Relaxed structures: P63/mmc AuSn(10-11) on Fm-3m TiN(100)

3 cells of AuSn(10-11) on 10 of TiN(100), with [01-1-1] along [01-2]; the film is strained by +2.9% and −0.5% in the plane and −1.4% along its normal. The learned potential PET-MAD placed the film on the substrate, for up to three pairs of terminations. DFT then relaxed up to 6 Å on each side of the interface, with the rest of the substrate held and the rest of the film rigid, and the same atoms of each slab alone.

The strained slab of P63/mmc AuSn(10-11) alone (24 Au and 24 Sn atoms), relaxed in r2SCAN+rVV10:
48
Lattice="2.9929 8.9787 0 -8.9787 2.9929 0 0 0 24" pbc="T T F"
Au -8.776 3.055 6.871
Au -1.792 4.053 6.871
Au -3.788 8.044 6.871
Sn -6.509 4.189 7.463
Sn 0.474 5.187 7.463
Sn -1.521 9.177 7.463
Au -4.093 2.902 7.857
Au -6.088 6.893 7.857
Au 0.895 7.891 7.857
Sn -1.551 1.68 8.097
Sn -3.546 5.67 8.097
Sn -5.541 9.661 8.097
Au 0.812 2.864 9.351
Au -1.183 6.854 9.351
Au -3.179 10.845 9.351
Sn -3.924 2.993 10.741
Sn -5.919 6.983 10.741
Sn 1.064 7.981 10.741
Au -1.294 1.812 10.889
Au -3.289 5.803 10.889
Au -5.284 9.793 10.889
Sn -7.631 3.631 11.037
Sn -0.648 4.628 11.037
Sn -2.643 8.619 11.037
Au -5.382 4.76 12.436
Au 1.602 5.758 12.436
Au -0.393 9.748 12.436
Sn -1.152 1.874 13.84
Sn -3.147 5.865 13.84
Sn -5.142 9.855 13.84
Au -7.503 3.692 13.976
Au -0.52 4.69 13.976
Au -2.515 8.68 13.976
Sn -4.885 2.512 14.131
Sn -6.88 6.503 14.131
Sn 0.104 7.5 14.131
Au -2.648 3.619 15.564
Au -4.644 7.609 15.564
Au 2.34 8.607 15.564
Au -4.982 2.427 16.921
Sn -7.377 3.721 16.878
Sn -0.393 4.719 16.878
Au -6.978 6.418 16.921
Au 0.006 7.415 16.921
Sn -2.389 8.71 16.878
Sn -2.336 1.274 17.195
Sn -4.332 5.265 17.195
Sn -6.327 9.255 17.195

The interface (24 Au, 60 N, 24 Sn and 60 Ti atoms), relaxed in r2SCAN+rVV10:
168
Lattice="2.9929 8.9787 0 -8.9787 2.9929 0 0 0 38.4" pbc="T T F"
N -8.977 2.992 7.398
N -5.984 2.992 7.398
N -2.991 2.992 7.398
N 0.001 2.992 7.398
N -5.984 5.985 7.398
N -2.991 5.985 7.398
N 0.001 5.985 7.398
N -5.984 8.978 7.398
N -2.991 8.978 7.398
N 0.001 8.978 7.398
Ti -1.496 1.494 7.581
Ti -7.482 4.487 7.581
Ti -4.489 4.487 7.581
Ti -1.496 4.487 7.581
Ti 1.497 4.487 7.581
Ti -4.489 7.48 7.581
Ti -1.496 7.48 7.581
Ti 1.497 7.48 7.581
Ti -4.489 10.473 7.581
Ti -1.496 10.473 7.581
N -1.497 1.495 9.562
Ti -5.988 2.991 9.582
Ti -2.995 2.991 9.582
Ti -0.002 2.991 9.582
N -7.482 4.488 9.562
N -4.49 4.488 9.562
N -1.497 4.488 9.562
N 1.496 4.488 9.562
Ti -5.988 5.984 9.582
Ti -2.995 5.984 9.582
Ti -0.002 5.984 9.582
N -4.49 7.48 9.562
N -1.497 7.481 9.562
N 1.496 7.481 9.562
Ti -5.988 8.977 9.582
Ti -2.995 8.977 9.582
Ti -0.002 8.977 9.582
Ti 2.991 8.977 9.582
N -4.49 10.473 9.562
N -1.497 10.473 9.562
Ti -1.499 1.496 11.662
N -5.986 2.992 11.691
N -2.993 2.992 11.691
N 0 2.992 11.691
Ti -7.485 4.489 11.662
Ti -4.492 4.489 11.662
Ti -1.499 4.489 11.662
Ti 1.494 4.489 11.662
N -5.986 5.984 11.691
N -2.993 5.984 11.691
N 0 5.984 11.691
Ti -4.492 7.482 11.662
Ti -1.499 7.482 11.662
Ti 1.494 7.482 11.662
N -5.986 8.977 11.691
N -2.993 8.977 11.691
N 0 8.977 11.691
N 2.992 8.977 11.691
Ti -4.492 10.475 11.662
Ti -1.499 10.475 11.662
Ti -0.002 0.004 13.818
N -4.49 1.499 13.763
N -1.498 1.498 13.768
Ti -5.988 2.998 13.818
Ti -2.994 2.994 13.818
Ti -0.006 2.993 13.829
N -7.483 4.493 13.771
N -4.492 4.492 13.761
N -1.501 4.49 13.763
N 1.491 4.491 13.762
Ti -5.991 5.99 13.822
Ti -2.997 5.983 13.818
Ti -0.005 5.987 13.816
N -4.495 7.485 13.76
N -1.5 7.484 13.762
N 1.492 7.484 13.766
Ti -5.993 8.983 13.817
Ti -2.995 8.981 13.815
Ti 0.002 8.983 13.818
N -4.492 10.479 13.766
N -0.002 0.004 15.931
Ti -4.498 1.501 15.888
Ti -1.514 1.483 15.895
N -5.99 2.994 15.933
N -2.996 2.994 15.927
N -0.006 2.995 15.924
Ti -7.482 4.481 15.898
Ti -4.498 4.489 15.881
Ti -1.509 4.499 15.884
Ti 1.496 4.508 15.878
N -5.99 5.995 15.927
N -3 5.996 15.92
N -0.01 5.99 15.909
Ti -4.49 7.496 15.877
Ti -1.492 7.5 15.882
Ti 1.495 7.487 15.891
N -5.988 8.986 15.932
N -2.996 8.984 15.91
N -0.009 8.98 15.94
Ti -4.494 10.479 15.893
Ti -0.016 3.005 17.912
Ti -5.982 6.023 17.949
Ti -3.006 5.991 17.943
Ti -0.022 6.005 17.944
N -4.484 1.499 17.983
N -1.489 1.493 18.014
Ti -5.964 3.007 17.983
Ti -3.01 3.003 17.956
N -7.474 4.53 18.004
N -4.491 4.5 17.971
N -1.522 4.477 18.008
N 1.471 4.489 17.987
N -4.493 7.506 17.983
N -1.516 7.48 17.993
N 1.481 7.478 17.998
Ti -5.992 8.97 17.979
Ti -3.012 8.982 17.952
Ti -0.005 8.985 18.003
N -4.487 10.483 18.005
Ti -5.993 11.943 17.973
Sn -7.807 4.002 20.637
Sn -0.479 5.58 20.779
Au -6.581 7.492 20.839
Sn -2.679 9.332 20.812
Au -5.165 3.262 20.884
Sn -4.335 5.923 20.907
Sn -6.449 10.244 20.915
Sn -2.641 2.184 20.978
Au 0.036 8.478 20.957
Au -0.132 3.087 21.902
Au -2.184 7.044 22.39
Au -4.176 10.931 22.556
Sn -7.009 7.066 23.581
Sn -4.888 3.14 23.693
Au -2.258 2.006 23.79
Au -4.342 5.916 23.807
Sn 0.016 8.161 23.762
Au -6.377 9.911 23.826
Sn -8.671 3.865 24.021
Sn -1.603 4.757 23.996
Sn -3.697 8.699 24.145
Au -6.376 4.92 25.426
Au 0.607 5.918 25.426
Au -1.388 9.908 25.426
Sn -2.12 2.054 26.765
Sn -4.115 6.044 26.765
Sn -6.111 10.035 26.765
Au -8.472 3.872 26.972
Au -1.488 4.87 26.972
Au -3.483 8.86 26.972
Sn -5.879 2.674 27.117
Sn 1.104 3.672 27.117
Sn -0.891 7.662 27.117
Au -3.631 3.791 28.441
Au -5.626 7.782 28.441
Au 1.357 8.78 28.441
Sn -8.252 3.956 29.769
Sn -1.269 4.954 29.769
Sn -3.264 8.944 29.769
Au -5.688 2.748 30.021
Au -7.683 6.738 30.021
Au -0.699 7.736 30.021
Sn -3.228 1.49 30.274
Sn -5.223 5.481 30.274
Sn 1.761 6.478 30.274
Au -0.994 2.596 31.084
Au -2.989 6.586 31.084
Au -4.984 10.577 31.084

The strained slab of P63/mmc AuSn(10-11) alone (24 Au and 24 Sn atoms), relaxed in r2SCAN+rVV10:
48
Lattice="2.9929 8.9787 0 -8.9787 2.9929 0 0 0 24" pbc="T T F"
Sn -7.538 4.432 6.707
Sn -0.555 5.429 6.707
Sn -2.55 9.419 6.707
Sn -2.523 2.015 7.131
Au -4.901 3.322 7.095
Sn -4.518 6.006 7.131
Au -6.897 7.312 7.095
Au 0.087 8.309 7.095
Sn -6.514 9.996 7.131
Au -0.242 3.06 8.336
Au -2.237 7.05 8.336
Au -4.232 11.04 8.335
Sn -5.006 3.123 9.845
Sn -7.001 7.114 9.845
Sn -0.018 8.111 9.844
Au -2.335 1.998 9.988
Au -4.33 5.988 9.988
Au -6.325 9.979 9.988
Sn -8.645 3.837 10.098
Sn -1.662 4.835 10.099
Sn -3.657 8.826 10.099
Au -6.397 4.899 11.549
Au 0.586 5.896 11.549
Au -1.409 9.887 11.549
Sn -2.141 2.032 12.888
Sn -4.137 6.023 12.888
Sn -6.132 10.013 12.888
Au -8.493 3.85 13.095
Au -1.509 4.848 13.095
Au -3.504 8.839 13.095
Sn -5.9 2.652 13.24
Sn 1.083 3.65 13.24
Sn -0.912 7.641 13.24
Au -3.652 3.77 14.564
Au -5.647 7.76 14.564
Au 1.336 8.758 14.564
Sn -8.274 3.935 15.892
Sn -1.29 4.932 15.892
Sn -3.285 8.923 15.892
Au -5.709 2.726 16.145
Au -7.704 6.717 16.145
Au -0.72 7.714 16.145
Sn -3.249 1.469 16.397
Sn -5.244 5.459 16.397
Sn 1.74 6.457 16.397
Au -1.015 2.574 17.207
Au -3.01 6.565 17.207
Au -5.005 10.555 17.207
